Relaxed surfaces of GeTi5N2C2 (R-3m)

Miller indices refer to the conventional cell with roughly a = 3.0 Å, c = 41.7 Å. A slab's termination, or an adsorbate's site, needn't be the most stable one. Unless it was free, the lattice is the bulk crystal's, which may come from another functional.

A (1 0 -1 10) slab (10 C, 5 Ge, 10 N and 25 Ti atoms), relaxed in r2SCAN:
50
Lattice="3.0455 0 0 0 16.43 0 0 0 24.4152" pbc="T T F"
Ge 1.523 6.432 7.352
Ti 0 8.828 7.476
C 1.523 10.199 7.501
Ti 0 11.776 7.769
N 1.523 13.265 7.755
C 1.523 2.746 7.896
N 1.523 16.167 7.924
Ti 0 4.154 8.006
Ti 0 14.713 8.001
Ti 0 1.235 8.071
Ti 1.523 10.186 9.678
C 0 11.613 9.823
Ge 0 7.903 9.905
Ti 1.523 13.112 9.938
N 0 14.668 9.966
N 0 1.197 10.085
Ti 1.523 2.743 10.123
C 0 4.261 10.099
Ti 1.523 16.163 10.083
Ti 1.523 5.674 10.23
Ti 0 11.628 11.915
C 1.523 13.032 12.106
Ti 0 14.566 12.134
Ti 0 1.159 12.208
N 1.523 2.645 12.244
Ge 1.523 9.374 12.208
N 1.523 16.103 12.171
Ti 0 4.182 12.281
C 1.523 5.715 12.309
Ti 0 7.12 12.5
Ti 1.523 13.074 14.185
N 0 1.121 14.331
Ti 1.523 2.584 14.332
C 0 14.486 14.317
Ti 1.523 16.005 14.292
N 0 4.079 14.449
Ti 1.523 5.636 14.477
Ge 0 10.844 14.51
C 0 7.134 14.592
Ti 1.523 8.562 14.737
Ti 0 1.082 16.344
Ti 0 4.035 16.414
Ti 0 14.594 16.409
N 1.523 2.581 16.491
C 1.523 16.001 16.519
Ti 0 6.972 16.646
N 1.523 5.482 16.66
C 1.523 8.549 16.915
Ti 0 9.919 16.939
Ge 1.523 12.316 17.064

A (10-17) slab (20 C, 10 Ge, 20 N and 50 Ti atoms), relaxed in r2SCAN:
100
Lattice="3.0455 0 0 0 30.3663 0 0 0 26.8813" pbc="T T F"
Ti 1.523 12.384 7.346
Ge 0 10.098 7.443
Ti 0 27.487 7.473
C 0 13.69 7.61
C 1.523 28.745 7.718
Ti 1.523 15.15 8.175
Ti 0 30.218 8.293
N 0 16.577 8.398
N 1.523 1.272 8.479
Ti 0 2.652 8.921
Ti 1.523 17.945 8.87
N 1.523 4.087 9.017
N 0 19.373 9.003
Ti 0 5.507 9.359
C 1.523 7.022 9.373
Ti 1.523 20.794 9.378
C 0 22.299 9.422
Ge 0 25.878 9.416
Ge 1.523 10.783 9.511
Ti 0 8.372 9.601
Ti 1.523 23.644 9.731
Ti 0 13.198 9.756
Ti 1.523 28.272 9.903
C 1.523 14.585 10.155
C 0 29.68 10.285
Ti 0 16.045 10.533
Ti 1.523 0.779 10.618
N 1.523 17.569 10.803
N 0 2.322 10.859
Ti 0 19.02 11.145
Ti 1.523 3.792 11.169
N 0 5.232 11.35
N 1.523 20.465 11.361
Ti 1.523 6.76 11.587
Ti 0 21.988 11.631
C 0 8.275 11.739
C 1.523 23.504 11.816
Ti 1.523 9.654 12.054
Ge 0 11.952 12.091
Ti 0 24.893 12.149
Ti 1.523 14.243 12.219
Ge 1.523 27.147 12.268
Ti 0 29.406 12.359
C 1.523 0.41 12.743
C 0 15.602 12.651
Ti 1.523 17.111 12.917
Ti 0 1.924 12.973
N 1.523 3.443 13.218
N 0 18.633 13.186
Ti 0 4.919 13.441
Ti 1.523 20.102 13.441
N 1.523 6.396 13.663
N 0 21.572 13.695
Ti 0 7.914 13.908
Ti 1.523 23.093 13.965
C 1.523 9.428 14.138
C 0 24.603 14.231
Ti 0 10.799 14.522
Ge 1.523 13.058 14.613
Ti 0 15.311 14.732
Ti 1.523 25.961 14.663
Ti 1.523 0.184 14.827
Ge 0 28.252 14.79
C 0 1.563 15.143
C 1.523 16.701 15.065
Ti 1.523 3.078 15.294
Ti 0 18.216 15.25
N 0 4.606 15.531
N 1.523 19.739 15.52
Ti 1.523 6.046 15.713
Ti 0 21.184 15.736
N 0 7.516 16.022
N 1.523 22.636 16.079
Ti 1.523 9.06 16.263
Ti 0 24.159 16.349
C 0 10.525 16.596
C 1.523 25.619 16.726
Ti 1.523 11.933 16.979
Ti 0 27.006 17.125
Ti 1.523 16.56 17.15
Ti 0 1.466 17.281
Ge 1.523 29.421 17.37
C 1.523 2.817 17.508
Ti 0 4.332 17.522
Ge 0 14.327 17.465
C 0 17.906 17.459
Ti 1.523 19.41 17.504
N 1.523 5.751 17.865
N 0 20.832 17.879
Ti 0 7.186 17.96
Ti 1.523 22.259 18.011
N 1.523 8.566 18.402
N 0 23.627 18.483
Ti 0 9.986 18.588
Ti 1.523 25.054 18.706
C 1.523 11.46 19.164
C 0 26.515 19.272
Ti 0 12.718 19.408
Ge 0 30.107 19.438
Ti 1.523 27.821 19.535

A (1 0 -1 19) slab (14 C, 7 Ge, 14 N and 35 Ti atoms), relaxed in r2SCAN with the first 27 atoms held:
70
Lattice="3.0455 0 0 -1.5227 21.718 0 0 0 27.7051" pbc="T T F"
C 1.523 21.084 11.641
N 1.523 7.218 11.821
Ti 0 19.704 11.927
Ti 0 5.788 12.167
Ti 1.523 13.59 12.407
N 1.523 4.357 12.513
C 0 12.209 12.693
Ti 0 2.875 12.921
Ge 1.523 17.661 13.01
Ti 1.523 10.729 13.098
C 1.523 1.395 13.327
N 0 9.247 13.507
Ti 0 0.014 13.613
Ti 1.523 7.816 13.853
Ti 0 15.618 14.092
N 0 6.386 14.198
C 1.523 14.238 14.378
Ti 1.523 4.903 14.607
Ge 0 19.69 14.695
Ti 0 12.758 14.784
C 0 3.423 15.013
N 1.523 11.275 15.192
Ti 1.523 2.043 15.298
Ti 0 9.845 15.538
Ti 1.523 17.647 15.778
N 1.523 8.414 15.884
C 0 16.266 16.064
Ti 0 7.371 7.391
C 1.523 6.055 7.612
Ge 0 11.579 7.949
Ti 0 4.605 8.212
N 1.523 3.162 8.45
Ti 0 1.784 8.955
Ti 1.523 9.536 9.018
N 1.523 0.325 9.153
C 0 8.127 9.296
Ge 1.523 13.499 9.322
Ti 1.523 20.619 9.625
Ti 1.523 6.676 9.765
C 0 19.045 9.866
N 0 5.182 10.134
Ti 1.523 17.756 10.32
Ti 1.523 3.789 10.527
Ti 0 11.551 10.728
N 0 2.312 10.839
C 1.523 10.155 11.002
Ge 0 15.54 11.121
Ti 1.523 0.82 11.275
Ti 0 8.694 11.393
Ti 0 6.929 16.299
Ti 1.523 14.811 16.428
Ge 0 0.152 16.661
C 1.523 5.463 16.719
N 0 13.318 16.864
Ti 0 4.055 16.978
Ti 1.523 11.839 17.178
Ti 0 19.59 17.383
N 0 10.452 17.569
C 1.523 18.304 17.841
Ti 1.523 8.968 17.938
Ti 0 16.728 18.081
Ge 1.523 2.096 18.201
C 0 7.484 18.415
N 1.523 15.308 18.552
Ti 1.523 6.131 18.674
Ti 0 13.85 18.747
N 1.523 12.476 19.252
Ti 0 11.03 19.493
C 1.523 9.592 20.094
Ti 0 8.278 20.327

A (1 0 -1 16) slab (12 C, 6 Ge, 12 N and 30 Ti atoms), relaxed in r2SCAN with the first 24 atoms held:
60
Lattice="3.0455 0 0 0 19.7615 0 0 0 25.8584" pbc="T T F"
C 0 19.534 10.932
Ti 0 12.002 11.055
Ti 1.523 18.134 11.099
C 1.523 10.602 11.222
Ti 0 9.093 11.5
N 1.523 7.581 11.78
Ti 0 6.126 12.003
Ge 0 16.007 12.003
N 1.523 4.671 12.226
Ti 0 3.159 12.506
C 1.523 1.65 12.784
Ti 1.523 13.879 12.907
Ti 0 0.25 12.951
C 0 12.479 13.074
Ti 1.523 10.97 13.352
N 0 9.458 13.633
Ti 1.523 8.003 13.855
Ge 1.523 17.884 13.855
N 0 6.549 14.078
Ti 1.523 5.037 14.359
C 0 3.527 14.636
Ti 1.523 2.128 14.803
Ti 0 15.757 14.76
C 1.523 14.357 14.927
Ti 0 8.128 7.389
C 1.523 6.794 7.489
Ti 0 5.296 7.964
N 1.523 3.833 8.072
Ge 0 12.215 8.183
N 1.523 0.947 8.535
Ti 0 2.419 8.463
Ti 0 19.251 8.884
C 1.523 17.664 8.981
Ti 1.523 10.119 9.196
Ti 0 16.344 9.327
C 0 8.704 9.364
Ti 1.523 7.216 9.683
N 0 5.702 9.933
Ge 1.523 14.012 9.868
Ti 1.523 4.281 10.194
N 0 2.781 10.385
Ti 1.523 1.256 10.693
Ti 0 12.874 15.165
N 1.523 11.349 15.473
Ti 0 9.848 15.664
N 1.523 8.428 15.925
Ge 0 0.117 15.991
Ti 0 6.914 16.175
C 1.523 5.426 16.495
Ti 1.523 17.547 16.531
Ti 0 4.01 16.662
C 0 16.227 16.877
Ti 1.523 14.64 16.974
N 0 13.183 17.323
Ti 1.523 11.71 17.395
Ge 1.523 1.915 17.675
N 0 10.296 17.786
Ti 1.523 8.833 17.895
C 0 7.336 18.37
Ti 1.523 6.001 18.47

A (1 0 -1 16) slab (12 C, 6 Ge, 12 N and 30 Ti atoms), relaxed in r2SCAN with the first 23 atoms held:
60
Lattice="3.0455 0 0 0 19.7615 0 0 0 26.7629" pbc="T T F"
N 1.523 12.181 11.278
Ti 0 10.669 11.558
C 1.523 9.159 11.836
Ti 1.523 1.627 11.959
Ti 0 7.76 12.003
C 0 0.227 12.126
Ti 1.523 18.479 12.404
N 0 16.968 12.685
Ge 1.523 5.632 12.907
Ti 1.523 15.513 12.907
N 0 14.058 13.13
Ti 1.523 12.546 13.411
C 0 11.037 13.688
Ti 0 3.504 13.812
Ti 1.523 9.637 13.855
C 1.523 2.105 13.979
Ti 0 0.595 14.257
N 1.523 18.845 14.537
Ge 0 7.509 14.76
Ti 0 17.39 14.76
N 1.523 15.935 14.983
Ti 0 14.424 15.263
C 1.523 12.914 15.541
Ge 0 19.729 7.425
Ti 1.523 17.554 8.257
C 0 16.164 8.391
Ge 1.523 1.806 8.826
Ti 1.523 14.716 8.848
N 0 13.219 8.976
Ti 1.523 11.805 9.346
N 0 10.339 9.424
Ti 1.523 8.869 9.782
C 0 7.287 9.887
Ti 0 19.478 10.111
Ti 1.523 5.965 10.234
C 1.523 18.075 10.279
Ti 0 16.6 10.576
N 1.523 15.09 10.827
Ge 0 3.708 10.887
Ti 0 13.664 11.096
Ti 1.523 5.414 15.625
Ti 0 11.489 15.716
C 0 3.988 15.826
Ti 1.523 2.512 16.069
N 0 0.985 16.377
Ti 1.523 19.242 16.567
N 0 17.825 16.831
Ge 1.523 9.58 16.939
Ti 1.523 16.311 17.082
Ti 0 7.235 17.396
C 0 14.788 17.415
Ti 1.523 13.415 17.557
C 1.523 5.905 17.739
Ti 0 4.304 17.859
N 1.523 2.842 18.219
Ti 0 1.361 18.295
N 1.523 19.707 18.683
Ti 0 18.238 18.799
C 1.523 16.752 19.276
Ti 0 15.419 19.392

A (0001) slab (2 C, 1 Ge, 2 N and 5 Ti atoms), relaxed in r2SCAN with the first 4 atoms held:
10
Lattice="3.0455 0 0 -1.5227 2.6374 0 0 0 26.4419" pbc="T T F"
N 0 0 10.972
Ti 0 1.758 12.152
N 1.523 0.879 13.332
Ti 0 0 14.594
Ti 0 0 7.376
C 0 1.758 8.434
Ti 1.523 0.879 9.724
C 0 1.758 15.84
Ti 1.523 0.879 16.959
Ge 0 0 19.216

A (1 0 -1 22) slab (14 C, 7 Ge, 14 N and 35 Ti atoms), relaxed in r2SCAN with the first 30 atoms held:
70
Lattice="3.0455 0 0 0 23.8063 0 0 0 27.6283" pbc="T T F"
Ti 1.523 0.48 11.697
N 1.523 6.877 11.83
Ti 1.523 13.274 11.963
C 0 22.838 12.207
Ti 0 5.475 12.276
C 0 11.918 12.346
Ge 1.523 17.378 12.276
Ti 1.523 21.482 12.59
N 1.523 4.072 12.723
Ti 1.523 10.47 12.855
Ti 0 2.623 13.235
N 0 9.02 13.368
Ti 0 15.417 13.501
C 1.523 1.175 13.745
Ti 1.523 7.618 13.814
Ge 0 19.521 13.814
C 1.523 14.06 13.884
Ti 0 23.624 14.127
N 0 6.215 14.26
Ti 0 12.613 14.393
Ti 1.523 4.765 14.773
N 1.523 11.163 14.906
Ti 1.523 17.56 15.039
C 0 3.318 15.282
Ti 0 9.76 15.352
C 0 16.203 15.421
Ge 1.523 21.664 15.352
Ti 1.523 1.961 15.665
N 1.523 8.358 15.798
Ti 1.523 14.755 15.931
Ti 0 6.724 7.391
C 1.523 5.428 7.712
Ge 0 11.065 7.714
Ti 0 4.03 8.409
N 1.523 2.606 8.747
Ti 1.523 9.016 8.864
Ge 1.523 12.985 8.986
C 0 7.623 9.235
Ti 0 1.261 9.336
N 1.523 23.63 9.643
Ti 1.523 6.203 9.811
Ti 0 22.231 10.222
N 0 4.731 10.286
Ti 0 11.111 10.454
C 1.523 20.686 10.562
Ge 0 15.383 10.672
Ti 1.523 3.361 10.786
C 1.523 9.743 10.811
Ti 0 19.424 11.097
N 0 1.922 11.187
Ti 0 8.317 11.296
Ti 0 6.912 16.318
N 0 13.316 16.442
Ti 0 19.616 16.532
Ti 1.523 11.872 16.845
Ge 0 0.011 16.936
C 1.523 5.445 16.857
C 1.523 18.358 17.064
Ti 0 4.098 17.193
N 0 10.512 17.338
Ti 0 16.808 17.405
Ti 1.523 9.056 17.808
N 1.523 15.418 17.986
Ti 0 13.978 18.292
C 0 7.619 18.385
Ti 1.523 6.294 18.754
N 1.523 12.643 18.881
Ti 0 11.217 19.219
C 1.523 9.833 19.919
Ti 0 8.536 20.24
